Relaxed structures from a DFT study of gaseous W(CO)4(SMe2); name: tetracarbonyl(dimethyl sulfide)tungsten

They can include metastable forms and fragments. An ion may have rearranged or come apart. Learned potentials proposed many of the starting structures.

The neutral form of W(CO)4(SMe2) (6 C, 6 H, 4 O, 1 S and 1 W atoms, singlet), relaxed in ωB97X-D3(BJ):
18
pbc="F F F"
W 0.633 -0.301 -1.195
C -0.516 1.218 -1.516
O -1.221 2.129 -1.658
C 1.219 -0.271 -3.1
O 1.564 -0.261 -4.199
C -0.932 -1.481 -1.776
O -1.844 -2.072 -2.145
C 2.124 1.04 -0.797
O 2.916 1.852 -0.624
C -1.459 -1.065 1.547
S 0.286 -0.816 1.205
C 0.604 0.636 2.213
H -1.606 -1.248 2.621
H -1.78 -1.947 0.978
H -2.036 -0.19 1.219
H -0.017 1.475 1.871
H 1.664 0.892 2.088
H 0.402 0.408 3.269

The cation of W(CO)4(SMe2) (6 C, 6 H, 4 O, 1 S and 1 W atoms, charge +1, doublet), relaxed in ωB97X-D3(BJ):
18
pbc="F F F"
W 0.544 1.211 0.073
C 1.689 2.396 -1.139
O 2.323 3.014 -1.849
C 2.264 0.405 0.886
O 3.213 -0.029 1.333
C -1.164 2.04 -0.74
O -2.101 2.504 -1.184
C 0.487 2.586 1.576
O 0.423 3.315 2.444
C -2.012 -1.363 -0.716
S -0.384 -0.921 -0.117
C 0.32 -2.48 0.408
H -2.592 -1.806 0.104
H -2.499 -0.446 -1.068
H -1.909 -2.074 -1.547
H 0.367 -3.163 -0.452
H -0.299 -2.906 1.209
H 1.332 -2.28 0.781

The anion of W(CO)4(SMe2) (6 C, 6 H, 4 O, 1 S and 1 W atoms, charge -1, doublet), relaxed in ωB97X-D3(BJ):
18
pbc="F F F"
W 0.632 -0.288 -1.235
C -0.606 1.196 -1.225
O -1.362 2.098 -1.207
C 0.978 0.036 -3.154
O 1.163 0.253 -4.286
C -0.663 -1.776 -1.7
O -1.406 -2.643 -1.959
C 2.319 0.722 -0.745
O 3.297 1.296 -0.455
C -1.493 -0.954 1.446
S 0.28 -0.799 1.194
C 0.547 0.731 2.097
H -1.725 -1.061 2.517
H -1.816 -1.851 0.902
H -2.001 -0.079 1.016
H -0.046 1.535 1.639
H 1.612 0.979 1.997
H 0.29 0.605 3.16

The neutral form of W(CO)3(SMe2) (5 C, 6 H, 3 O, 1 S and 1 W atoms, singlet), relaxed in ωB97X-D3(BJ):
16
pbc="F F F"
W -1.437 0.708 -0.125
C -1.706 -0.675 -1.416
O -1.836 -1.522 -2.205
C -0.12 1.41 -1.316
O 0.717 1.797 -2.03
C -2.791 1.775 -1.093
O -3.573 2.387 -1.684
C 0.998 -1.696 0.212
S 0.052 -0.675 1.347
C 1.357 0.386 1.987
H 1.478 -1.062 -0.546
H 0.288 -2.372 -0.281
H 1.742 -2.277 0.774
H 2.086 -0.215 2.548
H 1.85 0.918 1.161
H 0.894 1.113 2.668

The cation of W(CO)3(SMe2) (5 C, 6 H, 3 O, 1 S and 1 W atoms, charge +1, doublet), relaxed in ωB97X-D3(BJ):
16
pbc="F F F"
W -1.385 0.578 -0.474
C -0.844 0.049 -2.264
O -0.485 -0.257 -3.307
C 0.036 1.897 -0.745
O 0.9 2.626 -0.919
C -2.797 1.816 -1.359
O -3.552 2.489 -1.868
C 1.639 -1.175 0.024
S -0.055 -1.169 0.623
C 0.141 -0.858 2.385
H 2.124 -0.213 0.234
H 1.597 -1.351 -1.059
H 2.177 -2 0.509
H 0.689 -1.7 2.827
H 0.678 0.084 2.558
H -0.862 -0.815 2.833

The anion of W(CO)3(SMe2) (5 C, 6 H, 3 O, 1 S and 1 W atoms, charge -1, doublet), relaxed in ωB97X-D3(BJ):
16
pbc="F F F"
W -1.401 0.773 -0.193
C -1.889 -0.716 -1.301
O -2.179 -1.637 -1.979
C -0.148 1.172 -1.581
O 0.658 1.419 -2.408
C -2.743 1.928 -1.063
O -3.53 2.585 -1.628
C 1.163 -1.556 0.154
S 0.045 -0.613 1.217
C 1.302 0.322 2.112
H 1.717 -0.867 -0.499
H 0.527 -2.195 -0.471
H 1.853 -2.174 0.753
H 1.987 -0.359 2.643
H 1.864 0.959 1.413
H 0.773 0.961 2.831
